Relaxed structures from a DFT study of an O vacancy near the interface of Al2O3 on cation-terminated In0.5Ga0.5As(001)

They can include metastable forms and reference structures, such as a clean host or a free molecule. Learned potentials proposed many of the starting structures, and made any amorphous part.

A periodic cell (Al58As48Ga28H2In28O97), relaxed in r2SCAN:
261
Lattice="11.849 0 0 0 11.7451 0 0.4268 0.5867 31.418" pbc="T T T"
In 0.48 0.146 0.037
In 6.387 5.706 0.217
O 7.905 10.587 0.156
Ga 2.667 3.358 0.266
In 11.41 6.585 0.307
In 6.143 0.051 0.416
Ga 8.28 3.837 0.713
Ga 2.933 9.164 0.895
Ga 8.994 9.256 0.906
As 4.255 4.843 1.646
As 1.688 1.693 1.835
As 7.528 1.8 1.798
As 10.24 4.796 1.824
As 1.506 7.507 1.878
As 7.479 7.577 1.854
As 10.551 10.814 1.885
As 4.434 10.668 2.021
In 0.052 3.207 3.163
In 5.796 3.314 3.171
Ga 9.03 0.375 3.276
Ga 3.014 6.144 3.302
Ga 3 0.391 3.41
Ga 8.871 6.211 3.355
In 5.992 9.062 3.384
In 0.059 9.174 3.352
As 1.627 4.671 4.718
As 7.486 4.687 4.725
As 7.63 10.613 4.72
As 4.399 1.83 4.811
As 10.29 1.875 4.76
As 4.306 7.662 4.79
As 10.29 7.67 4.774
As 1.68 10.594 4.823
In 6.025 0.317 6.203
In 11.883 0.353 6.199
Ga 2.993 3.267 6.231
Ga 8.892 3.287 6.211
In 5.952 6.191 6.21
In 11.911 6.178 6.189
Ga 8.943 9.146 6.219
Ga 3.012 9.138 6.28
As 1.643 1.794 7.69
As 7.586 1.792 7.699
As 4.366 4.724 7.687
As 10.293 4.73 7.665
As 1.639 7.651 7.694
As 7.564 7.674 7.668
As 4.407 10.611 7.689
As 10.306 10.609 7.676
Ga 3.025 0.327 9.13
Ga 8.956 0.32 9.144
In 5.981 3.269 9.146
In 11.886 3.259 9.144
Ga 3.015 6.188 9.133
Ga 8.946 6.208 9.113
In 11.885 9.127 9.139
In 5.978 9.129 9.158
As 4.387 1.791 10.601
As 10.322 1.769 10.624
As 1.638 4.75 10.594
As 7.599 4.749 10.593
As 4.396 7.619 10.607
As 10.314 7.634 10.612
As 1.644 10.602 10.582
As 7.598 10.587 10.608
Ga 3.011 3.28 12.016
Ga 8.971 3.284 12.039
Ga 2.987 9.089 11.991
In 11.92 0.301 12.101
In 6.034 0.356 12.052
In 6.03 6.199 12.103
In 11.919 6.193 12.112
Ga 8.944 9.091 12.055
As 4.383 10.55 13.371
As 1.645 1.865 13.502
As 7.62 1.861 13.513
As 4.403 4.699 13.502
As 10.301 10.531 13.523
As 10.349 4.684 13.573
As 7.645 7.634 13.604
As 1.655 7.693 13.569
Ga 3.065 0.316 14.751
Ga 8.989 0.348 14.904
Ga 3.05 6.169 14.933
In 5.98 9.191 14.903
In 5.96 3.241 15.019
In 11.924 3.255 15.121
Ga 9.012 6.107 15.079
In 11.799 9.037 15.078
As 1.604 10.745 16.212
As 4.507 1.497 16.328
As 7.469 10.806 16.312
As 4.496 7.61 16.377
As 10.372 1.619 16.519
As 7.645 4.576 16.536
As 1.784 4.741 16.478
As 10.384 7.474 16.69
Ga 2.907 9.104 17.401
Ga 8.776 9.159 17.495
Ga 3.083 2.937 17.609
In 6.422 6.495 17.765
In 0.428 0.504 18.035
Ga 8.887 2.866 18.015
O 1.548 8.037 18.141
In 6.108 0.429 18.269
In 0.515 6.224 18.269
O 7.394 8.205 18.378
O 1.64 2.143 18.566
O 7.882 1.523 18.939
O 4.36 3.361 18.923
H 9.643 3.761 19.033
O 2.824 10.063 19.088
O 8.764 10.213 19.127
O 3.391 6.056 19.495
O 4.365 0.73 19.591
Al 1.374 9.009 19.582
O 0.775 4.653 19.727
Al 7.24 9.338 19.743
O 5.745 10.277 19.669
Al 4.605 4.874 19.757
O 6.087 5.876 19.756
O 11.516 9.373 19.793
Al 1.183 2.982 20.044
O 11.674 11.8 19.979
Al 10.216 10.686 20.124
Al 4.069 10.814 20.133
Al 4.415 2.28 20.55
O 11.857 7.006 20.45
Al 8.054 1.507 20.755
O 11.501 2.534 20.792
O 6.319 2.237 20.904
O 2.305 8.355 20.944
Al 3.142 6.85 20.981
O 2.632 2.941 21.064
O 9.614 0.532 21.167
Al 0.53 5.547 21.203
O 7.24 8.252 21.177
O 4.785 4.054 21.345
Al 6.233 6.758 21.315
Al 11.05 8.388 21.298
O 9.644 9.6 21.418
O 8.606 3.131 21.504
Al 11.442 0.896 21.66
O 3.247 10.637 21.803
Al 10.342 3.323 21.912
Al 6.75 3.72 21.902
O 7.38 11.959 21.934
O 2.178 5.681 21.975
O 4.596 6.962 21.968
O 4.355 1.243 22.151
O 11.039 4.935 22.184
O 6.955 5.474 22.302
O 1.287 0.914 22.371
Al 3.115 4.093 22.399
O 9.949 7.436 22.421
Al 8.543 8.601 22.47
O 0.371 9.122 22.475
Al 2.194 9.273 22.475
Al 6.032 1.136 22.611
Al 2.934 12.137 22.768
Al 8.982 11.543 22.853
O 11.046 2.303 23.198
O 10.858 11.502 23.153
O 6.551 2.738 23.374
Al 10.357 6.071 23.406
O 1.653 3.736 23.569
O 2.905 8.09 23.624
O 4.198 4.75 23.672
O 8.572 9.99 23.68
Al 1.115 2.049 23.772
Al 3.844 6.558 23.785
O 7.67 7.704 23.791
Al 11.829 10.221 23.825
O 8.794 1.235 24.028
Al 7.293 6.024 23.974
O 9.011 5.178 24.052
O 1.806 10.3 24.099
O 2.861 1.265 24.327
O 6.175 0.493 24.38
O 11.793 6.345 24.418
Al 7.276 1.845 24.703
Al 1.216 5.082 24.696
O 5.34 6.799 24.695
Al 10.385 1.576 24.832
O 6.875 4.788 25.148
Al 2.424 8.942 25.108
Al 8.23 8.904 25.086
O 12.159 1.391 25.184
Al 5.109 4.626 25.191
O 2.653 5.922 25.229
O 11.041 9.463 25.203
O 6.403 9.493 25.377
Al 8.701 4.159 25.461
O 9.502 7.495 25.549
O 10.293 3.264 25.707
Al 11.444 7.7 25.72
Al 3.782 1.387 25.838
Al 6.149 11.175 25.805
O 4.729 2.961 25.89
Al 5.436 8.117 25.897
O 7.789 2.68 26.166
O 1.278 8.256 26.231
O 3.764 8.687 26.21
O 9.819 12.143 26.232
O 1.058 4.243 26.257
O 4.655 11.73 26.515
O 8.633 9.637 26.695
Al 10.345 10.396 26.673
Al 0.826 0.921 26.768
O 4.561 5.305 26.85
Al 2.636 5.049 26.977
O 8.782 4.974 27.046
O 12.171 11.042 26.975
O 2.474 1.375 27.068
Al 11.479 3.541 27.064
O 11.176 6.49 27.067
Al 9.413 6.593 27.058
O 6.604 7.41 27.08
O 7.048 12.004 27.135
Al 8.619 1.071 27.428
Al 2.653 7.996 27.595
Al 4.838 3.588 27.658
O 11.622 1.92 27.793
Al 7.81 3.735 27.842
O 1.938 6.364 27.98
Al 7.656 8.776 28.038
O 3.123 3.718 28.114
Al 5.643 6.26 28.124
O 10.876 9.323 28.164
O 6.308 4.492 28.33
Al 5.491 12.003 28.325
O 4.979 2.013 28.393
O 4.209 7.466 28.398
O 6.069 9.641 28.434
O 8.771 2.509 28.5
Al 12.13 6.087 28.481
O 8.878 7.387 28.471
Al 0.474 10.231 28.514
Al 3.164 1.83 28.704
O 11.793 4.356 28.667
O 2.06 9.41 28.682
O 9.411 11.914 28.838
O 3.805 11.797 29.105
Al 10.848 1.155 29.243
Al 5.207 8.489 29.442
Al 10.016 8.403 29.464
O 8.472 9.452 29.505
O 11.99 11.545 29.636
O 11.441 7.093 29.7
O 6.188 7.022 29.774
Al 3.058 10.421 29.787
Al 8.177 11.112 29.826
O 6.624 11.987 29.777
O 1.924 2.074 29.914
Al 0.706 3.393 30.022
O 11.259 2.261 30.555
O 4.204 9.309 30.611
H 4.223 3.416 30.736
O 1.484 4.608 31.032
O 10.433 8.764 31.194
O 2.211 10.796 31.275

A periodic cell (Al58As48Ga28H2In28O97), relaxed in r2SCAN:
261
Lattice="11.849 0 0 0 11.7451 0 0.4268 0.5867 31.418" pbc="T T T"
In 0.496 0.072 0.096
Ga 9.022 3.198 0.19
O 7.883 10.524 0.161
Ga 2.684 3.379 0.281
In 11.463 6.537 0.294
In 6.16 0.021 0.469
Ga 2.936 9.113 0.877
Ga 8.981 9.188 0.901
As 4.406 4.823 1.485
As 7.655 1.766 1.705
As 10.309 4.683 1.737
As 7.496 7.413 1.722
As 1.721 1.66 1.817
As 1.558 7.435 1.858
As 10.555 10.738 1.887
As 4.448 10.591 2.015
In 5.896 3.291 3.041
In 0.099 3.177 3.165
Ga 3.122 6.042 3.207
Ga 8.88 6.085 3.245
Ga 9.039 0.317 3.25
In 6.045 8.925 3.29
In 0.098 9.094 3.333
Ga 3.037 0.333 3.394
As 4.487 1.794 4.717
As 10.328 1.808 4.729
As 1.714 4.617 4.676
As 7.531 4.608 4.684
As 4.353 7.578 4.739
As 10.312 7.556 4.695
As 7.653 10.512 4.657
As 1.712 10.533 4.797
In 6.059 0.244 6.136
In 0.112 6.114 6.133
In 11.917 0.291 6.177
Ga 3.071 3.199 6.177
Ga 8.936 3.216 6.18
In 6 6.12 6.168
Ga 3.057 9.068 6.233
Ga 8.985 9.055 6.155
As 1.696 1.741 7.644
As 10.338 4.672 7.626
As 7.604 7.609 7.631
As 10.332 10.533 7.632
As 4.444 10.553 7.645
As 7.615 1.718 7.655
As 4.413 4.663 7.657
As 1.676 7.59 7.655
Ga 3.061 0.269 9.095
Ga 8.986 0.253 9.106
In 6.021 3.202 9.115
In 11.931 3.202 9.105
Ga 3.052 6.13 9.1
Ga 8.987 6.149 9.08
In 6.016 9.073 9.117
In 11.92 9.068 9.104
As 4.414 1.74 10.577
As 10.351 1.717 10.586
As 1.668 4.701 10.57
As 7.631 4.696 10.564
As 4.426 7.574 10.578
As 10.344 7.585 10.588
As 7.622 10.535 10.583
As 1.671 10.552 10.553
In 6.057 0.307 12.032
Ga 3.038 3.233 11.996
Ga 9 3.233 12.013
Ga 3.015 9.046 11.969
Ga 8.969 9.044 12.033
In 11.946 0.255 12.074
In 6.057 6.149 12.074
In 11.946 6.146 12.092
As 4.399 10.513 13.362
As 1.661 1.826 13.487
As 7.638 1.822 13.496
As 4.423 4.662 13.488
As 10.318 10.495 13.504
As 10.366 4.645 13.557
As 7.659 7.595 13.586
As 1.674 7.657 13.553
Ga 3.078 0.281 14.747
Ga 9.001 0.309 14.891
Ga 3.068 6.137 14.922
In 5.995 9.153 14.895
In 5.978 3.205 15.009
In 11.935 3.216 15.11
Ga 9.025 6.074 15.064
In 11.816 9.008 15.065
As 1.606 10.726 16.214
As 4.504 1.481 16.333
As 7.47 10.784 16.306
As 4.499 7.587 16.38
As 10.367 1.591 16.518
As 7.652 4.553 16.532
As 1.788 4.717 16.469
As 10.385 7.455 16.681
Ga 2.907 9.086 17.406
Ga 8.777 9.144 17.498
Ga 3.079 2.923 17.62
In 6.43 6.474 17.769
In 0.426 0.494 18.042
Ga 8.878 2.84 18.017
O 1.54 8.026 18.146
In 6.096 0.417 18.273
In 0.514 6.209 18.254
O 7.396 8.19 18.386
O 1.625 2.143 18.577
O 4.346 3.358 18.938
O 7.852 1.523 18.96
H 9.641 3.724 19.041
O 2.814 10.054 19.092
O 8.753 10.21 19.129
O 3.37 6.055 19.505
O 4.356 0.732 19.615
Al 1.357 8.999 19.584
O 0.746 4.663 19.734
Al 7.23 9.333 19.741
O 5.734 10.275 19.665
Al 4.587 4.875 19.767
O 6.072 5.875 19.767
O 11.506 9.391 19.802
O 11.647 11.821 19.991
Al 1.161 2.991 20.05
Al 10.197 10.7 20.131
Al 4.054 10.813 20.138
O 11.845 7.027 20.464
Al 4.391 2.283 20.571
Al 8.024 1.522 20.778
O 11.483 2.552 20.812
O 6.293 2.252 20.94
Al 3.12 6.851 20.99
O 2.289 8.359 20.952
O 2.608 2.95 21.073
O 9.586 0.552 21.186
Al 0.501 5.561 21.21
O 7.224 8.261 21.187
Al 6.214 6.766 21.321
Al 11.036 8.407 21.31
O 4.758 4.066 21.363
O 9.629 9.618 21.427
O 8.579 3.149 21.53
Al 11.421 0.913 21.674
O 3.23 10.65 21.807
Al 10.319 3.339 21.929
Al 6.727 3.739 21.933
O 2.152 5.687 21.985
O 4.575 6.966 21.974
O 7.353 11.982 21.97
O 4.321 1.26 22.187
O 11.009 4.954 22.197
O 6.921 5.495 22.333
O 1.263 0.928 22.401
Al 3.094 4.102 22.408
O 9.93 7.46 22.429
Al 8.526 8.624 22.483
O 0.355 9.145 22.492
Al 2.18 9.285 22.472
Al 5.999 1.156 22.643
Al 2.904 12.134 22.804
Al 8.96 11.572 22.873
O 11.024 2.324 23.219
O 10.837 11.532 23.171
O 6.519 2.76 23.412
Al 10.326 6.097 23.419
O 1.639 3.749 23.587
O 2.901 8.113 23.626
O 4.183 4.76 23.689
O 8.564 10.017 23.693
Al 1.092 2.065 23.803
Al 3.841 6.575 23.797
O 7.654 7.742 23.812
Al 11.822 10.259 23.835
Al 7.221 6.075 24.01
O 8.764 1.264 24.056
O 8.973 5.226 24.076
O 1.809 10.337 24.091
O 6.133 0.517 24.421
O 2.824 1.272 24.367
O 11.783 6.377 24.407
Al 7.245 1.86 24.739
Al 1.205 5.116 24.691
O 5.351 6.84 24.682
Al 10.359 1.608 24.848
Al 8.219 8.945 25.102
Al 2.426 8.978 25.1
O 12.129 1.435 25.231
Al 5.089 4.576 25.197
O 6.848 4.79 25.165
O 2.645 5.953 25.229
O 11.053 9.521 25.235
O 6.391 9.537 25.401
Al 8.667 4.188 25.463
O 9.507 7.542 25.539
O 10.265 3.306 25.7
Al 11.446 7.745 25.701
Al 6.088 11.203 25.848
Al 3.715 1.398 25.892
O 4.696 2.949 25.927
Al 5.434 8.149 25.901
O 7.778 2.687 26.217
O 1.279 8.296 26.216
O 3.763 8.738 26.206
O 9.79 12.168 26.249
O 1.042 4.29 26.261
O 4.595 11.75 26.576
O 8.633 9.659 26.721
Al 10.345 10.429 26.716
Al 0.755 1.003 26.844
O 4.554 5.309 26.841
Al 2.625 5.097 26.979
O 11.177 6.534 27.039
Al 9.415 6.62 27.036
O 6.625 7.411 27.043
O 2.414 1.436 27.129
Al 11.443 3.619 27.057
O 8.788 4.993 27.054
O 12.124 11.125 27.073
O 6.983 12.049 27.165
Al 8.571 1.067 27.419
Al 2.637 8.065 27.596
Al 4.812 3.611 27.684
O 11.535 2.019 27.841
Al 7.842 3.747 27.871
O 1.942 6.424 27.971
O 3.094 3.776 28.148
Al 5.65 6.27 28.087
Al 7.668 8.761 28.053
O 10.868 9.388 28.23
O 6.315 4.483 28.313
Al 12.134 6.158 28.448
O 4.212 7.5 28.369
Al 5.428 12.076 28.377
O 4.914 2.059 28.452
O 8.858 2.523 28.511
O 8.901 7.386 28.468
O 6.097 9.61 28.467
Al 0.399 10.373 28.644
O 11.778 4.442 28.654
O 2.001 9.487 28.689
Al 3.076 1.917 28.775
O 9.306 11.932 28.855
O 3.74 11.867 29.174
Al 10.597 1.378 29.267
Al 10.03 8.403 29.485
Al 5.233 8.451 29.462
O 8.473 9.419 29.535
O 6.205 6.966 29.72
O 11.451 7.113 29.693
O 11.797 11.742 29.728
Al 3.067 10.419 29.781
Al 8.108 11.069 29.834
O 6.571 11.982 29.811
O 1.705 2.115 29.904
Al 0.621 3.52 30.051
O 10.874 2.671 30.58
O 4.205 9.301 30.589
H 4.078 3.291 30.66
O 1.481 4.661 31.064
O 10.485 8.753 31.202
In 7.203 5.95 31.319
O 2.169 10.73 31.255

A periodic cell (Al58As48Ga28H2In28O97, charge +1, net moment 1 μB), relaxed in r2SCAN:
261
Lattice="11.849 0 0 0 11.7451 0 0.4268 0.5867 31.418" pbc="T T T"
Ga 9.183 2.989 0.005
In 0.506 0.078 0.085
O 7.93 10.572 0.122
Ga 2.632 3.29 0.223
In 11.423 6.539 0.289
In 6.177 0.04 0.438
In 5.966 6.151 0.406
Ga 2.946 9.136 0.89
Ga 9.04 9.275 0.859
As 7.665 1.789 1.669
As 4.222 4.704 1.687
As 10.243 4.669 1.679
As 1.69 1.672 1.839
As 1.542 7.455 1.843
As 7.566 7.58 1.891
As 10.579 10.784 1.911
As 4.453 10.631 2
In 5.97 3.255 3.111
In 0.058 3.226 3.156
Ga 9.022 0.356 3.258
Ga 8.916 6.036 3.288
Ga 3.011 6.109 3.325
In 0.104 9.111 3.343
Ga 3.033 0.351 3.398
In 6 9.051 3.41
As 4.47 1.808 4.736
As 10.319 1.837 4.732
As 1.651 4.627 4.727
As 7.527 4.634 4.731
As 10.303 7.584 4.698
As 7.663 10.58 4.715
As 4.332 7.612 4.782
As 1.707 10.559 4.804
In 6.042 0.285 6.192
In 11.906 0.314 6.186
Ga 3.053 3.218 6.203
Ga 8.939 3.225 6.215
In 5.981 6.149 6.21
In 11.923 6.145 6.182
Ga 8.976 9.077 6.182
Ga 3.032 9.103 6.271
As 7.596 7.633 7.649
As 10.329 10.554 7.642
As 1.683 1.756 7.656
As 7.609 1.75 7.687
As 4.397 4.679 7.673
As 10.32 4.687 7.657
As 1.658 7.616 7.675
As 4.431 10.573 7.671
Ga 3.048 0.289 9.119
Ga 8.98 0.268 9.126
In 6.008 3.227 9.146
In 11.925 3.217 9.129
Ga 3.037 6.15 9.118
Ga 8.971 6.167 9.107
In 6.006 9.092 9.144
In 11.906 9.091 9.132
As 10.346 1.729 10.597
As 4.405 1.754 10.59
As 1.66 4.717 10.581
As 7.619 4.716 10.582
As 4.416 7.585 10.587
As 10.334 7.599 10.6
As 1.663 10.57 10.567
As 7.617 10.552 10.595
In 6.051 0.32 12.047
Ga 3.03 3.246 12.009
Ga 8.993 3.245 12.024
Ga 3.006 9.057 11.979
Ga 8.961 9.057 12.048
In 11.938 0.268 12.093
In 6.046 6.166 12.095
In 11.938 6.158 12.105
As 4.397 10.519 13.364
As 1.658 1.836 13.492
As 7.635 1.831 13.5
As 4.417 4.669 13.493
As 10.314 10.502 13.511
As 10.362 4.651 13.56
As 7.655 7.607 13.594
As 1.669 7.667 13.557
Ga 3.076 0.288 14.746
Ga 9 0.318 14.896
Ga 3.063 6.144 14.924
In 5.99 9.162 14.903
In 5.974 3.213 15.012
In 11.932 3.223 15.115
Ga 9.022 6.079 15.067
In 11.812 9.012 15.072
As 1.61 10.725 16.209
As 4.51 1.478 16.325
As 7.473 10.787 16.305
As 4.499 7.586 16.376
As 10.374 1.593 16.515
As 7.654 4.554 16.529
As 1.789 4.719 16.464
As 10.386 7.454 16.679
Ga 2.907 9.083 17.402
Ga 8.778 9.141 17.492
Ga 3.083 2.92 17.605
In 6.43 6.472 17.761
In 0.433 0.486 18.035
Ga 8.887 2.841 18.012
O 1.542 8.019 18.138
In 0.515 6.205 18.248
In 6.102 0.413 18.267
O 7.394 8.189 18.372
O 1.634 2.134 18.563
O 7.869 1.511 18.943
O 4.351 3.352 18.924
H 9.644 3.734 19.032
O 2.815 10.046 19.087
O 8.757 10.199 19.126
O 3.383 6.052 19.497
O 4.356 0.722 19.596
Al 1.361 8.989 19.579
O 0.766 4.654 19.721
Al 7.23 9.327 19.731
O 5.736 10.268 19.658
Al 4.595 4.868 19.753
O 6.079 5.868 19.757
O 11.507 9.372 19.791
Al 1.174 2.981 20.036
O 11.658 11.801 19.981
Al 10.206 10.683 20.12
Al 4.057 10.805 20.128
Al 4.4 2.274 20.549
O 11.856 7.014 20.457
Al 8.039 1.505 20.757
O 11.492 2.536 20.789
O 6.305 2.232 20.912
O 2.296 8.352 20.949
Al 3.135 6.848 20.981
O 2.618 2.939 21.063
O 9.601 0.534 21.177
Al 0.525 5.55 21.197
O 7.231 8.249 21.172
O 4.774 4.053 21.347
Al 6.225 6.754 21.312
Al 11.041 8.392 21.299
O 9.639 9.607 21.426
O 8.591 3.131 21.506
Al 11.428 0.901 21.655
O 3.235 10.638 21.803
Al 10.329 3.326 21.902
Al 6.734 3.719 21.903
O 7.364 11.961 21.944
O 2.171 5.681 21.979
O 4.588 6.962 21.974
O 4.336 1.249 22.159
O 11.03 4.936 22.177
O 6.945 5.473 22.305
O 1.268 0.911 22.38
Al 3.109 4.09 22.396
O 9.934 7.439 22.421
Al 8.528 8.604 22.465
O 0.357 9.134 22.48
Al 2.182 9.276 22.47
Al 6.014 1.141 22.613
Al 2.918 12.136 22.772
Al 8.961 11.549 22.855
O 11.033 2.311 23.197
O 10.835 11.526 23.186
O 6.533 2.744 23.383
Al 10.35 6.07 23.394
O 1.644 3.738 23.571
O 2.896 8.097 23.626
O 4.187 4.753 23.675
O 8.555 9.993 23.679
Al 1.101 2.054 23.775
Al 3.835 6.562 23.774
O 7.645 7.708 23.79
Al 11.819 10.238 23.826
O 8.765 1.242 24.038
Al 7.298 6.021 23.969
O 9.006 5.185 24.06
O 1.797 10.314 24.098
O 2.841 1.268 24.335
O 6.143 0.501 24.394
O 11.787 6.355 24.406
Al 7.248 1.85 24.714
Al 1.211 5.091 24.685
O 5.315 6.789 24.72
Al 10.371 1.566 24.808
Al 8.212 8.915 25.077
Al 2.416 8.957 25.1
O 12.143 1.414 25.2
Al 5.095 4.644 25.195
O 6.869 4.788 25.154
O 2.646 5.924 25.237
O 11.042 9.487 25.218
O 6.386 9.498 25.385
Al 8.682 4.157 25.46
O 9.488 7.514 25.533
O 10.269 3.261 25.697
Al 11.435 7.716 25.695
Al 3.757 1.399 25.844
Al 6.115 11.179 25.815
O 4.707 2.973 25.907
Al 5.414 8.123 25.9
O 7.776 2.67 26.199
O 1.268 8.269 26.222
O 3.748 8.716 26.215
O 9.809 12.152 26.231
O 1.041 4.256 26.253
O 4.626 11.744 26.538
O 8.623 9.647 26.692
Al 10.335 10.409 26.684
Al 0.798 0.952 26.787
O 4.547 5.305 26.873
Al 11.451 3.563 27.035
O 8.784 4.974 27.046
Al 2.619 5.061 26.975
O 11.164 6.512 27.04
Al 9.403 6.601 27.032
O 12.14 11.083 27.037
O 2.448 1.398 27.082
O 6.578 7.417 27.101
O 7.017 12.021 27.139
Al 8.588 1.083 27.391
Al 2.616 8.02 27.582
Al 4.818 3.593 27.671
O 11.6 1.963 27.825
Al 7.823 3.746 27.868
O 1.925 6.381 27.976
Al 7.653 8.777 28.018
O 3.093 3.731 28.141
Al 5.619 6.258 28.127
O 10.851 9.358 28.201
O 6.306 4.493 28.344
Al 5.46 12.021 28.332
O 4.944 2.025 28.42
Al 12.113 6.118 28.448
O 8.87 7.388 28.448
O 4.184 7.482 28.381
O 6.064 9.678 28.393
O 8.826 2.516 28.503
O 11.765 4.391 28.639
Al 0.421 10.293 28.585
Al 3.121 1.847 28.719
O 2.012 9.439 28.696
O 9.352 11.913 28.817
O 3.763 11.82 29.13
Al 10.726 1.229 29.225
Al 5.189 8.53 29.372
Al 10 8.388 29.461
O 8.437 9.424 29.514
O 11.426 7.091 29.686
O 11.88 11.637 29.704
O 6.153 7.065 29.795
Al 3.051 10.414 29.781
Al 8.132 11.089 29.799
O 6.589 11.978 29.791
O 1.805 2.058 29.901
Al 0.69 3.443 29.964
O 11.043 2.466 30.558
O 4.217 9.312 30.589
H 4.176 3.36 30.683
O 1.473 4.605 31.009
O 10.451 8.75 31.182
O 2.191 10.745 31.27
